Relaxed structures from a DFT study of an adlayer of CHC on Al-terminated RuAl(100)

They can include metastable forms and reference structures, such as a clean host or a free molecule. Learned potentials proposed many of the starting structures, and made any amorphous part.

A slab (Al48C2HRu36), relaxed in rev-vdW-DF2 with the first 48 atoms held:
87
Lattice="10.7907 0 0 -4.1503 9.9606 0 0 0 27.5" pbc="T T F"
Al 0 0 6
Al 4.15 0.83 6
Al 8.3 1.66 6
Al 1.66 2.49 6
Al 5.81 3.32 6
Al -0.83 4.15 6
Al 3.32 4.98 6
Al 7.471 5.81 6
Al 0.83 6.64 6
Al 4.98 7.471 6
Al -1.66 8.3 6
Al 2.49 9.131 6
Ru 2.075 0.415 7.496
Ru 6.225 1.245 7.496
Ru -0.415 2.075 7.496
Ru 3.735 2.905 7.496
Ru 7.886 3.735 7.496
Ru 1.245 4.565 7.496
Ru 5.395 5.395 7.496
Ru -1.245 6.225 7.496
Ru 2.905 7.056 7.496
Ru 7.055 7.886 7.496
Ru 0.415 8.716 7.496
Ru 4.565 9.546 7.496
Al 0 0 8.993
Al 4.15 0.83 8.993
Al 8.3 1.66 8.993
Al 1.66 2.49 8.993
Al 5.81 3.32 8.993
Al -0.83 4.15 8.993
Al 3.32 4.98 8.993
Al 7.471 5.81 8.993
Al 0.83 6.64 8.993
Al 4.98 7.471 8.993
Al -1.66 8.3 8.993
Al 2.49 9.131 8.993
Ru 2.075 0.415 10.489
Ru 6.225 1.245 10.489
Ru -0.415 2.075 10.489
Ru 3.735 2.905 10.489
Ru 7.886 3.735 10.489
Ru 1.245 4.565 10.489
Ru 5.395 5.395 10.489
Ru -1.245 6.225 10.489
Ru 2.905 7.056 10.489
Ru 7.055 7.886 10.489
Ru 0.415 8.716 10.489
Ru 4.565 9.546 10.489
Al 4.149 0.842 11.975
Al 8.298 1.654 11.972
Al 1.665 2.49 11.968
Al 5.809 3.313 11.977
Al -0.833 4.157 11.969
Al 3.323 4.973 11.966
Al 7.487 5.817 11.979
Al 0.826 6.64 11.983
Al 4.982 7.472 11.983
Al -1.676 8.293 11.978
Al 2.488 9.14 11.963
Al 6.642 9.952 11.972
Ru 2.07 0.422 13.532
Ru 6.225 1.241 13.545
Ru -0.414 2.072 13.515
Ru 7.894 3.727 13.53
Ru 1.253 4.573 13.507
Ru 5.396 5.406 13.513
Ru 2.907 7.059 13.471
Ru 0.413 8.711 13.508
Ru 4.562 9.524 13.532
Ru 3.733 2.917 13.555
Ru -1.223 6.229 13.563
Ru 7.033 7.878 13.559
Al 4.15 0.813 14.792
Al 8.31 1.637 14.79
Al 1.652 2.511 14.793
Al 5.814 3.343 14.79
Al -0.811 4.146 14.792
Al 3.325 5.028 14.819
Al 7.468 5.804 14.79
Al -1.663 8.306 14.791
Al 2.492 9.095 14.802
Al 6.627 9.957 14.797
Al 0.82 6.638 14.948
Al 4.984 7.458 15
C 2.592 6.968 15.723
C 3.714 7.115 16.518
H 3.656 7.043 17.616

A slab (Al48C2HRu36), relaxed in rev-vdW-DF2 with the first 48 atoms held:
87
Lattice="10.7907 0 0 -4.1503 9.9606 0 0 0 27.5" pbc="T T F"
Al 0 0 6
Al 4.15 0.83 6
Al 8.3 1.66 6
Al 1.66 2.49 6
Al 5.81 3.32 6
Al -0.83 4.15 6
Al 3.32 4.98 6
Al 7.471 5.81 6
Al 0.83 6.64 6
Al 4.98 7.471 6
Al -1.66 8.3 6
Al 2.49 9.131 6
Ru 2.075 0.415 7.496
Ru 6.225 1.245 7.496
Ru -0.415 2.075 7.496
Ru 3.735 2.905 7.496
Ru 7.886 3.735 7.496
Ru 1.245 4.565 7.496
Ru 5.395 5.395 7.496
Ru -1.245 6.225 7.496
Ru 2.905 7.056 7.496
Ru 7.055 7.886 7.496
Ru 0.415 8.716 7.496
Ru 4.565 9.546 7.496
Al 0 0 8.993
Al 4.15 0.83 8.993
Al 8.3 1.66 8.993
Al 1.66 2.49 8.993
Al 5.81 3.32 8.993
Al -0.83 4.15 8.993
Al 3.32 4.98 8.993
Al 7.471 5.81 8.993
Al 0.83 6.64 8.993
Al 4.98 7.471 8.993
Al -1.66 8.3 8.993
Al 2.49 9.131 8.993
Ru 2.075 0.415 10.489
Ru 6.225 1.245 10.489
Ru -0.415 2.075 10.489
Ru 3.735 2.905 10.489
Ru 7.886 3.735 10.489
Ru 1.245 4.565 10.489
Ru 5.395 5.395 10.489
Ru -1.245 6.225 10.489
Ru 2.905 7.056 10.489
Ru 7.055 7.886 10.489
Ru 0.415 8.716 10.489
Ru 4.565 9.546 10.489
Al 0.005 -0.001 11.968
Al 4.149 0.822 11.977
Al 8.298 1.667 11.969
Al 1.663 2.482 11.966
Al 5.827 3.327 11.979
Al -0.834 4.15 11.983
Al 3.322 4.982 11.983
Al 7.455 5.803 11.978
Al 0.828 6.65 11.963
Al 4.982 7.462 11.972
Al -1.661 8.312 11.976
Al 2.487 9.124 11.972
Ru 6.234 1.237 13.53
Ru -0.407 2.083 13.507
Ru 3.736 2.916 13.513
Ru 1.247 4.568 13.471
Ru -1.247 6.221 13.509
Ru 2.902 7.034 13.532
Ru 7.05 7.892 13.532
Ru 0.415 8.711 13.545
Ru 4.566 9.543 13.516
Ru 2.073 0.426 13.556
Ru 7.908 3.739 13.563
Ru 5.373 5.388 13.558
Al -0.008 0.021 14.793
Al 4.154 0.852 14.79
Al 8.32 1.656 14.792
Al 1.665 2.538 14.819
Al 5.808 3.315 14.79
Al 7.468 5.816 14.791
Al 0.833 6.605 14.802
Al 4.967 7.466 14.797
Al -1.66 8.284 14.792
Al 2.499 9.107 14.79
Al -0.84 4.148 14.948
Al 3.324 4.968 15
C 0.933 4.477 15.723
C 2.055 4.622 16.517
H 1.998 4.551 17.616

A slab (Al48C2HRu36), relaxed in rev-vdW-DF2 with the first 48 atoms held:
87
Lattice="10.7907 0 0 -4.1503 9.9606 0 0 0 27.5" pbc="T T F"
Al 0 0 6
Al 4.15 0.83 6
Al 8.3 1.66 6
Al 1.66 2.49 6
Al 5.81 3.32 6
Al -0.83 4.15 6
Al 3.32 4.98 6
Al 7.471 5.81 6
Al 0.83 6.64 6
Al 4.98 7.471 6
Al -1.66 8.3 6
Al 2.49 9.131 6
Ru 2.075 0.415 7.496
Ru 6.225 1.245 7.496
Ru -0.415 2.075 7.496
Ru 3.735 2.905 7.496
Ru 7.886 3.735 7.496
Ru 1.245 4.565 7.496
Ru 5.395 5.395 7.496
Ru -1.245 6.225 7.496
Ru 2.905 7.056 7.496
Ru 7.055 7.886 7.496
Ru 0.415 8.716 7.496
Ru 4.565 9.546 7.496
Al 0 0 8.993
Al 4.15 0.83 8.993
Al 8.3 1.66 8.993
Al 1.66 2.49 8.993
Al 5.81 3.32 8.993
Al -0.83 4.15 8.993
Al 3.32 4.98 8.993
Al 7.471 5.81 8.993
Al 0.83 6.64 8.993
Al 4.98 7.471 8.993
Al -1.66 8.3 8.993
Al 2.49 9.131 8.993
Ru 2.075 0.415 10.489
Ru 6.225 1.245 10.489
Ru -0.415 2.075 10.489
Ru 3.735 2.905 10.489
Ru 7.886 3.735 10.489
Ru 1.245 4.565 10.489
Ru 5.395 5.395 10.489
Ru -1.245 6.225 10.489
Ru 2.905 7.056 10.489
Ru 7.055 7.886 10.489
Ru 0.415 8.716 10.489
Ru 4.565 9.546 10.489
Al 0 0.008 11.973
Al 4.149 0.831 11.969
Al 8.303 1.663 11.971
Al 1.662 2.489 11.972
Al 5.817 3.323 11.973
Al -0.83 4.15 11.985
Al 3.313 4.977 11.973
Al 7.469 5.812 11.972
Al 0.828 6.637 11.971
Al 4.981 7.47 11.969
Al -1.66 8.293 11.973
Al 2.49 9.131 11.967
Ru 2.079 0.409 13.532
Ru 6.227 1.244 13.527
Ru -0.417 2.098 13.532
Ru 3.742 2.904 13.532
Ru 7.908 3.742 13.531
Ru 1.223 4.558 13.532
Ru 5.388 5.396 13.532
Ru -1.243 6.202 13.531
Ru 2.904 7.057 13.527
Ru 7.052 7.891 13.532
Ru 0.417 8.715 13.527
Ru 4.564 9.546 13.527
Al -0.005 0.026 14.788
Al 4.152 0.829 14.798
Al 8.308 1.672 14.791
Al 1.655 2.494 14.793
Al 5.836 3.326 14.788
Al 3.295 4.975 14.788
Al 7.476 5.807 14.793
Al 0.822 6.629 14.791
Al 4.979 7.471 14.797
Al -1.655 8.275 14.788
Al 2.49 9.131 14.797
Al -0.83 4.151 15.048
C -0.832 4.152 17.005
C -0.833 4.152 18.23
H -0.835 4.153 19.302

A slab (Al48C2HRu36), relaxed in rev-vdW-DF2 with the first 48 atoms held:
87
Lattice="10.7907 0 0 -4.1503 9.9606 0 0 0 27.5" pbc="T T F"
Al 0 0 6
Al 4.15 0.83 6
Al 8.3 1.66 6
Al 1.66 2.49 6
Al 5.81 3.32 6
Al -0.83 4.15 6
Al 3.32 4.98 6
Al 7.471 5.81 6
Al 0.83 6.64 6
Al 4.98 7.471 6
Al -1.66 8.3 6
Al 2.49 9.131 6
Ru 2.075 0.415 7.496
Ru 6.225 1.245 7.496
Ru -0.415 2.075 7.496
Ru 3.735 2.905 7.496
Ru 7.886 3.735 7.496
Ru 1.245 4.565 7.496
Ru 5.395 5.395 7.496
Ru -1.245 6.225 7.496
Ru 2.905 7.056 7.496
Ru 7.055 7.886 7.496
Ru 0.415 8.716 7.496
Ru 4.565 9.546 7.496
Al 0 0 8.993
Al 4.15 0.83 8.993
Al 8.3 1.66 8.993
Al 1.66 2.49 8.993
Al 5.81 3.32 8.993
Al -0.83 4.15 8.993
Al 3.32 4.98 8.993
Al 7.471 5.81 8.993
Al 0.83 6.64 8.993
Al 4.98 7.471 8.993
Al -1.66 8.3 8.993
Al 2.49 9.131 8.993
Ru 2.075 0.415 10.489
Ru 6.225 1.245 10.489
Ru -0.415 2.075 10.489
Ru 3.735 2.905 10.489
Ru 7.886 3.735 10.489
Ru 1.245 4.565 10.489
Ru 5.395 5.395 10.489
Ru -1.245 6.225 10.489
Ru 2.905 7.056 10.489
Ru 7.055 7.886 10.489
Ru 0.415 8.716 10.489
Ru 4.565 9.546 10.489
Al 0.002 0.001 11.983
Al 4.135 0.823 11.978
Al 8.298 1.67 11.964
Al 1.662 2.482 11.972
Al 5.81 3.332 11.975
Al -0.834 4.145 11.971
Al 3.325 4.98 11.968
Al 7.47 5.803 11.977
Al 0.827 6.647 11.969
Al 4.984 7.463 11.965
Al -1.645 8.307 11.979
Al 2.486 9.13 11.983
Ru 6.224 1.241 13.508
Ru -0.418 2.055 13.528
Ru 3.73 2.912 13.531
Ru 7.886 3.73 13.548
Ru 1.246 4.563 13.515
Ru -1.238 6.218 13.53
Ru 2.912 7.064 13.508
Ru 7.055 7.898 13.517
Ru 4.567 9.548 13.471
Ru 2.053 0.409 13.559
Ru 5.394 5.405 13.553
Ru 0.437 8.719 13.564
Al 4.148 0.836 14.79
Al 8.305 1.623 14.805
Al 1.646 2.487 14.795
Al 5.81 3.303 14.792
Al -0.82 4.128 14.79
Al 3.312 5.001 14.792
Al 7.474 5.833 14.79
Al 0.848 6.637 14.792
Al 4.982 7.516 14.814
Al -1.663 8.296 14.791
Al 2.481 9.13 14.949
Al -4.148 9.954 15.001
C 4.25 9.472 15.724
C 5.366 9.651 16.52
H 5.303 9.606 17.62

A slab (Al48C4H2Ru36), relaxed in rev-vdW-DF2 with the first 48 atoms held:
90
Lattice="10.7907 0 0 -4.1503 9.9606 0 0 0 27.5" pbc="T T F"
Al 0 0 6
Al 4.15 0.83 6
Al 8.3 1.66 6
Al 1.66 2.49 6
Al 5.81 3.32 6
Al -0.83 4.15 6
Al 3.32 4.98 6
Al 7.471 5.81 6
Al 0.83 6.64 6
Al 4.98 7.471 6
Al -1.66 8.3 6
Al 2.49 9.131 6
Ru 2.075 0.415 7.496
Ru 6.225 1.245 7.496
Ru -0.415 2.075 7.496
Ru 3.735 2.905 7.496
Ru 7.886 3.735 7.496
Ru 1.245 4.565 7.496
Ru 5.395 5.395 7.496
Ru -1.245 6.225 7.496
Ru 2.905 7.056 7.496
Ru 7.055 7.886 7.496
Ru 0.415 8.716 7.496
Ru 4.565 9.546 7.496
Al 0 0 8.993
Al 4.15 0.83 8.993
Al 8.3 1.66 8.993
Al 1.66 2.49 8.993
Al 5.81 3.32 8.993
Al -0.83 4.15 8.993
Al 3.32 4.98 8.993
Al 7.471 5.81 8.993
Al 0.83 6.64 8.993
Al 4.98 7.471 8.993
Al -1.66 8.3 8.993
Al 2.49 9.131 8.993
Ru 2.075 0.415 10.489
Ru 6.225 1.245 10.489
Ru -0.415 2.075 10.489
Ru 3.735 2.905 10.489
Ru 7.886 3.735 10.489
Ru 1.245 4.565 10.489
Ru 5.395 5.395 10.489
Ru -1.245 6.225 10.489
Ru 2.905 7.056 10.489
Ru 7.055 7.886 10.489
Ru 0.415 8.716 10.489
Ru 4.565 9.546 10.489
Al 4.148 0.835 11.976
Al 8.283 1.644 11.989
Al 1.648 2.494 11.979
Al 5.831 3.302 11.966
Al -0.821 4.149 11.969
Al 3.311 4.984 11.959
Al 7.476 5.812 11.962
Al 0.828 6.643 11.985
Al 4.999 7.487 11.968
Al -1.649 8.291 11.977
Al 2.483 9.148 12.004
Al 6.624 9.957 12
Ru 2.072 0.394 13.486
Ru -0.411 2.078 13.513
Ru 3.741 2.918 13.455
Ru 7.889 3.736 13.517
Ru 5.409 5.389 13.51
Ru -1.225 6.222 13.5
Ru 2.916 7.063 13.473
Ru 7.079 7.889 13.524
Ru 0.397 8.757 13.538
Ru 6.189 1.211 13.603
Ru 1.249 4.562 13.578
Ru 4.549 9.538 13.594
Al 8.293 1.665 14.8
Al 5.803 3.311 14.78
Al -0.833 4.147 14.8
Al 3.341 4.987 14.768
Al 7.498 5.823 14.783
Al 4.996 7.456 14.779
Al 1.725 2.484 14.86
Al 0.89 6.659 14.851
Al 6.608 9.951 14.938
Al 4.115 0.917 14.999
Al -1.707 8.277 14.954
Al 2.486 9.069 15.024
C 1.734 0.478 15.66
C 0.121 8.491 15.677
C 2.712 1.083 16.436
C 1.248 8.361 16.468
H 2.599 1.236 17.521
H 1.199 8.118 17.541

A slab (Al48C4H2Ru36), relaxed in rev-vdW-DF2 with the first 48 atoms held:
90
Lattice="10.7907 0 0 -4.1503 9.9606 0 0 0 27.5" pbc="T T F"
Al 0 0 6
Al 4.15 0.83 6
Al 8.3 1.66 6
Al 1.66 2.49 6
Al 5.81 3.32 6
Al -0.83 4.15 6
Al 3.32 4.98 6
Al 7.471 5.81 6
Al 0.83 6.64 6
Al 4.98 7.471 6
Al -1.66 8.3 6
Al 2.49 9.131 6
Ru 2.075 0.415 7.496
Ru 6.225 1.245 7.496
Ru -0.415 2.075 7.496
Ru 3.735 2.905 7.496
Ru 7.886 3.735 7.496
Ru 1.245 4.565 7.496
Ru 5.395 5.395 7.496
Ru -1.245 6.225 7.496
Ru 2.905 7.056 7.496
Ru 7.055 7.886 7.496
Ru 0.415 8.716 7.496
Ru 4.565 9.546 7.496
Al 0 0 8.993
Al 4.15 0.83 8.993
Al 8.3 1.66 8.993
Al 1.66 2.49 8.993
Al 5.81 3.32 8.993
Al -0.83 4.15 8.993
Al 3.32 4.98 8.993
Al 7.471 5.81 8.993
Al 0.83 6.64 8.993
Al 4.98 7.471 8.993
Al -1.66 8.3 8.993
Al 2.49 9.131 8.993
Ru 2.075 0.415 10.489
Ru 6.225 1.245 10.489
Ru -0.415 2.075 10.489
Ru 3.735 2.905 10.489
Ru 7.886 3.735 10.489
Ru 1.245 4.565 10.489
Ru 5.395 5.395 10.489
Ru -1.245 6.225 10.489
Ru 2.905 7.056 10.489
Ru 7.055 7.886 10.489
Ru 0.415 8.716 10.489
Ru 4.565 9.546 10.489
Al 4.163 0.849 11.987
Al 8.291 1.657 11.988
Al 1.668 2.491 11.981
Al 5.796 3.305 11.989
Al -0.835 4.166 11.967
Al 3.327 4.965 11.965
Al 7.484 5.829 11.987
Al 0.82 6.637 11.988
Al 4.988 7.471 11.981
Al -1.674 8.286 11.989
Al 2.485 9.147 11.967
Al -4.143 9.946 11.965
Ru 2.067 0.437 13.525
Ru -0.409 2.077 13.454
Ru 7.894 3.731 13.502
Ru 1.248 4.56 13.492
Ru 5.388 5.417 13.525
Ru 2.912 7.058 13.454
Ru 0.423 8.711 13.502
Ru 4.568 9.54 13.492
Ru 6.247 1.238 13.593
Ru 3.712 2.908 13.575
Ru -1.223 6.218 13.593
Ru 7.031 7.889 13.575
Al 10.764 0.04 14.801
Al 4.144 0.812 14.797
Al 5.813 3.347 14.786
Al -0.791 4.102 14.826
Al 3.294 5.021 14.801
Al 7.464 5.793 14.797
Al -1.658 8.327 14.786
Al 2.529 9.082 14.825
Al 8.301 1.633 14.943
Al 0.83 6.613 14.944
Al 1.657 2.528 14.995
Al 4.977 7.508 14.995
C -0.739 2.047 15.716
C 2.58 7.026 15.717
C 0.353 2.348 16.507
C 3.674 7.325 16.507
H 0.277 2.394 17.605
H 3.598 7.37 17.606

A slab (Al48C4H2Ru36), relaxed in rev-vdW-DF2 with the first 48 atoms held:
90
Lattice="10.7907 0 0 -4.1503 9.9606 0 0 0 27.5" pbc="T T F"
Al 0 0 6
Al 4.15 0.83 6
Al 8.3 1.66 6
Al 1.66 2.49 6
Al 5.81 3.32 6
Al -0.83 4.15 6
Al 3.32 4.98 6
Al 7.471 5.81 6
Al 0.83 6.64 6
Al 4.98 7.471 6
Al -1.66 8.3 6
Al 2.49 9.131 6
Ru 2.075 0.415 7.496
Ru 6.225 1.245 7.496
Ru -0.415 2.075 7.496
Ru 3.735 2.905 7.496
Ru 7.886 3.735 7.496
Ru 1.245 4.565 7.496
Ru 5.395 5.395 7.496
Ru -1.245 6.225 7.496
Ru 2.905 7.056 7.496
Ru 7.055 7.886 7.496
Ru 0.415 8.716 7.496
Ru 4.565 9.546 7.496
Al 0 0 8.993
Al 4.15 0.83 8.993
Al 8.3 1.66 8.993
Al 1.66 2.49 8.993
Al 5.81 3.32 8.993
Al -0.83 4.15 8.993
Al 3.32 4.98 8.993
Al 7.471 5.81 8.993
Al 0.83 6.64 8.993
Al 4.98 7.471 8.993
Al -1.66 8.3 8.993
Al 2.49 9.131 8.993
Ru 2.075 0.415 10.489
Ru 6.225 1.245 10.489
Ru -0.415 2.075 10.489
Ru 3.735 2.905 10.489
Ru 7.886 3.735 10.489
Ru 1.245 4.565 10.489
Ru 5.395 5.395 10.489
Ru -1.245 6.225 10.489
Ru 2.905 7.056 10.489
Ru 7.055 7.886 10.489
Ru 0.415 8.716 10.489
Ru 4.565 9.546 10.489
Al 0.008 0.005 11.987
Al 4.158 0.847 11.98
Al 8.306 1.655 11.977
Al 1.663 2.498 12.006
Al 5.807 3.312 12.006
Al -0.836 4.155 11.977
Al 3.312 4.964 11.981
Al 7.462 5.806 11.987
Al 0.844 6.634 11.957
Al 4.995 7.459 11.964
Al -1.675 8.312 11.964
Al 2.476 9.137 11.957
Ru 2.064 0.42 13.515
Ru 6.252 1.247 13.548
Ru -0.429 2.118 13.521
Ru 7.899 3.693 13.521
Ru 1.218 4.564 13.548
Ru 5.406 5.391 13.515
Ru -1.242 6.239 13.461
Ru 2.906 7.059 13.507
Ru 0.414 8.712 13.507
Ru 4.562 9.532 13.461
Ru 3.735 2.905 13.592
Ru 7.055 7.886 13.581
Al 4.156 0.817 14.79
Al 3.314 4.993 14.79
Al 0.821 6.638 14.777
Al 4.97 7.463 14.787
Al -1.65 8.308 14.786
Al 2.499 9.133 14.777
Al 10.727 0.01 14.855
Al 7.534 5.801 14.856
Al 8.307 1.578 15.003
Al 1.671 2.501 14.958
Al 5.798 3.309 14.958
Al -0.838 4.233 15.003
C -0.088 1.999 15.693
C 7.557 3.812 15.694
C 9.705 1.413 16.451
C 8.554 4.4 16.451
H 9.806 1.228 17.533
H 8.453 4.585 17.533

A slab (Al48C4H2Ru36), relaxed in rev-vdW-DF2 with the first 48 atoms held:
90
Lattice="10.7907 0 0 -4.1503 9.9606 0 0 0 27.5" pbc="T T F"
Al 0 0 6
Al 4.15 0.83 6
Al 8.3 1.66 6
Al 1.66 2.49 6
Al 5.81 3.32 6
Al -0.83 4.15 6
Al 3.32 4.98 6
Al 7.471 5.81 6
Al 0.83 6.64 6
Al 4.98 7.471 6
Al -1.66 8.3 6
Al 2.49 9.131 6
Ru 2.075 0.415 7.496
Ru 6.225 1.245 7.496
Ru -0.415 2.075 7.496
Ru 3.735 2.905 7.496
Ru 7.886 3.735 7.496
Ru 1.245 4.565 7.496
Ru 5.395 5.395 7.496
Ru -1.245 6.225 7.496
Ru 2.905 7.056 7.496
Ru 7.055 7.886 7.496
Ru 0.415 8.716 7.496
Ru 4.565 9.546 7.496
Al 0 0 8.993
Al 4.15 0.83 8.993
Al 8.3 1.66 8.993
Al 1.66 2.49 8.993
Al 5.81 3.32 8.993
Al -0.83 4.15 8.993
Al 3.32 4.98 8.993
Al 7.471 5.81 8.993
Al 0.83 6.64 8.993
Al 4.98 7.471 8.993
Al -1.66 8.3 8.993
Al 2.49 9.131 8.993
Ru 2.075 0.415 10.489
Ru 6.225 1.245 10.489
Ru -0.415 2.075 10.489
Ru 3.735 2.905 10.489
Ru 7.886 3.735 10.489
Ru 1.245 4.565 10.489
Ru 5.395 5.395 10.489
Ru -1.245 6.225 10.489
Ru 2.905 7.056 10.489
Ru 7.055 7.886 10.489
Ru 0.415 8.716 10.489
Ru 4.565 9.546 10.489
Al 0.011 0.001 11.984
Al 4.136 0.807 11.988
Al 8.296 1.673 11.964
Al 1.663 2.48 11.983
Al 5.821 3.334 11.987
Al -0.844 4.149 11.964
Al 3.335 4.986 11.97
Al 7.462 5.795 11.986
Al 0.826 6.65 11.984
Al 4.98 7.455 11.97
Al -1.644 8.322 11.988
Al 2.48 9.13 11.984
Ru 6.236 1.231 13.521
Ru -0.413 2.074 13.489
Ru 3.726 2.909 13.503
Ru 1.244 4.571 13.454
Ru -1.229 6.221 13.519
Ru 2.89 7.065 13.51
Ru 7.048 7.892 13.503
Ru 4.559 9.545 13.454
Ru 2.05 0.432 13.593
Ru 7.896 3.729 13.573
Ru 5.384 5.403 13.586
Ru 0.444 8.696 13.583
Al 4.16 0.831 14.788
Al 8.332 1.617 14.807
Al 5.792 3.292 14.792
Al -0.777 4.139 14.808
Al 3.26 5 14.815
Al 7.49 5.839 14.792
Al 4.938 7.519 14.817
Al -1.658 8.291 14.788
Al 0.004 0.016 14.947
Al 1.647 2.481 14.947
Al 0.844 6.648 14.997
Al 2.489 9.113 14.997
C 1.322 4.252 15.716
C 4.885 9.593 15.715
C 1.114 5.363 16.512
C 3.781 9.348 16.512
H 1.143 5.297 17.611
H 3.855 9.337 17.611

A slab (Al48C8H4Ru36), relaxed in rev-vdW-DF2 with the first 48 atoms held:
96
Lattice="10.7907 0 0 -4.1503 9.9606 0 0 0 27.5" pbc="T T F"
Al 0 0 6
Al 4.15 0.83 6
Al 8.3 1.66 6
Al 1.66 2.49 6
Al 5.81 3.32 6
Al -0.83 4.15 6
Al 3.32 4.98 6
Al 7.471 5.81 6
Al 0.83 6.64 6
Al 4.98 7.471 6
Al -1.66 8.3 6
Al 2.49 9.131 6
Ru 2.075 0.415 7.496
Ru 6.225 1.245 7.496
Ru -0.415 2.075 7.496
Ru 3.735 2.905 7.496
Ru 7.886 3.735 7.496
Ru 1.245 4.565 7.496
Ru 5.395 5.395 7.496
Ru -1.245 6.225 7.496
Ru 2.905 7.056 7.496
Ru 7.055 7.886 7.496
Ru 0.415 8.716 7.496
Ru 4.565 9.546 7.496
Al 0 0 8.993
Al 4.15 0.83 8.993
Al 8.3 1.66 8.993
Al 1.66 2.49 8.993
Al 5.81 3.32 8.993
Al -0.83 4.15 8.993
Al 3.32 4.98 8.993
Al 7.471 5.81 8.993
Al 0.83 6.64 8.993
Al 4.98 7.471 8.993
Al -1.66 8.3 8.993
Al 2.49 9.131 8.993
Ru 2.075 0.415 10.489
Ru 6.225 1.245 10.489
Ru -0.415 2.075 10.489
Ru 3.735 2.905 10.489
Ru 7.886 3.735 10.489
Ru 1.245 4.565 10.489
Ru 5.395 5.395 10.489
Ru -1.245 6.225 10.489
Ru 2.905 7.056 10.489
Ru 7.055 7.886 10.489
Ru 0.415 8.716 10.489
Ru 4.565 9.546 10.489
Al 4.143 0.847 11.966
Al 8.286 1.631 12.02
Al 1.643 2.497 11.979
Al 5.816 3.307 11.973
Al -0.817 4.137 11.979
Al 3.317 4.989 11.974
Al 7.489 5.81 11.966
Al 0.839 6.641 11.974
Al 5.017 7.481 11.996
Al -1.675 8.3 11.974
Al 2.486 9.168 11.996
Al 6.619 9.936 12.02
Ru 3.728 2.941 13.442
Ru -1.209 6.233 13.442
Ru 2.927 7.087 13.426
Ru 2.073 0.399 13.472
Ru -0.413 2.079 13.503
Ru 7.872 3.727 13.472
Ru 5.455 5.387 13.512
Ru 0.385 8.767 13.512
Ru 6.18 1.23 13.579
Ru 1.243 4.563 13.629
Ru 7.059 7.838 13.579
Ru 4.546 9.516 13.655
Al 3.328 5.068 14.827
Al 0.909 6.681 14.827
Al 8.28 1.63 14.941
Al 1.722 2.485 14.87
Al 5.827 3.254 14.938
Al -0.859 4.206 14.871
Al -1.728 8.29 14.938
Al 6.621 9.93 14.941
Al 4.125 0.936 14.977
Al 7.578 5.828 14.977
Al 4.953 7.432 15.009
Al 2.465 9.091 15.009
C 1.752 0.486 15.64
C 8.075 3.465 15.639
C 5.303 5.027 15.64
C 0.111 8.489 15.64
C 2.721 1.121 16.409
C 8.291 4.603 16.409
C 4.709 5.997 16.427
C 1.235 8.312 16.427
H 2.618 1.286 17.492
H 8.484 4.571 17.491
H 4.478 5.858 17.495
H 1.195 8.045 17.494

A slab (Al48C8H4Ru36), relaxed in rev-vdW-DF2 with the first 48 atoms held:
96
Lattice="10.7907 0 0 -4.1503 9.9606 0 0 0 27.5" pbc="T T F"
Al 0 0 6
Al 4.15 0.83 6
Al 8.3 1.66 6
Al 1.66 2.49 6
Al 5.81 3.32 6
Al -0.83 4.15 6
Al 3.32 4.98 6
Al 7.471 5.81 6
Al 0.83 6.64 6
Al 4.98 7.471 6
Al -1.66 8.3 6
Al 2.49 9.131 6
Ru 2.075 0.415 7.496
Ru 6.225 1.245 7.496
Ru -0.415 2.075 7.496
Ru 3.735 2.905 7.496
Ru 7.886 3.735 7.496
Ru 1.245 4.565 7.496
Ru 5.395 5.395 7.496
Ru -1.245 6.225 7.496
Ru 2.905 7.056 7.496
Ru 7.055 7.886 7.496
Ru 0.415 8.716 7.496
Ru 4.565 9.546 7.496
Al 0 0 8.993
Al 4.15 0.83 8.993
Al 8.3 1.66 8.993
Al 1.66 2.49 8.993
Al 5.81 3.32 8.993
Al -0.83 4.15 8.993
Al 3.32 4.98 8.993
Al 7.471 5.81 8.993
Al 0.83 6.64 8.993
Al 4.98 7.471 8.993
Al -1.66 8.3 8.993
Al 2.49 9.131 8.993
Ru 2.075 0.415 10.489
Ru 6.225 1.245 10.489
Ru -0.415 2.075 10.489
Ru 3.735 2.905 10.489
Ru 7.886 3.735 10.489
Ru 1.245 4.565 10.489
Ru 5.395 5.395 10.489
Ru -1.245 6.225 10.489
Ru 2.905 7.056 10.489
Ru 7.055 7.886 10.489
Ru 0.415 8.716 10.489
Ru 4.565 9.546 10.489
Al 4.152 0.854 11.964
Al 8.308 1.623 11.99
Al 1.644 2.508 12
Al 5.787 3.299 11.994
Al -0.817 4.152 11.974
Al 3.329 4.963 11.984
Al 7.473 5.822 11.978
Al 0.844 6.631 11.952
Al 5.03 7.446 11.989
Al -1.685 8.315 11.979
Al 2.475 9.16 11.962
Al 6.623 9.958 11.994
Ru -1.222 6.245 13.433
Ru 2.927 7.08 13.428
Ru 0.411 8.727 13.438
Ru 2.052 0.421 13.487
Ru -0.436 2.115 13.511
Ru 3.705 2.92 13.543
Ru 5.451 5.362 13.528
Ru 4.534 9.48 13.516
Ru 6.238 1.231 13.564
Ru 7.875 3.686 13.554
Ru 1.246 4.587 13.583
Ru 7.051 7.889 13.623
Al 4.132 0.809 14.772
Al 3.307 5.08 14.85
Al 0.875 6.708 14.803
Al 10.725 0.02 14.856
Al -0.792 4.264 14.934
Al 7.581 5.872 14.892
Al -1.684 8.328 14.923
Al 8.29 1.499 15.019
Al 1.675 2.485 14.953
Al 5.766 3.206 15.011
Al 4.934 7.44 14.989
Al 2.475 9.099 14.97
C 7.873 3.788 15.516
C 5.313 5.058 15.637
C -0.09 2.017 15.697
C 0.097 8.546 15.689
C 8.505 4.603 16.4
C 4.758 6.025 16.448
C 9.692 1.49 16.472
C 1.245 8.546 16.462
H 8.451 4.661 17.492
H 4.566 5.898 17.524
H 1.215 8.366 17.548
H 9.783 1.326 17.557
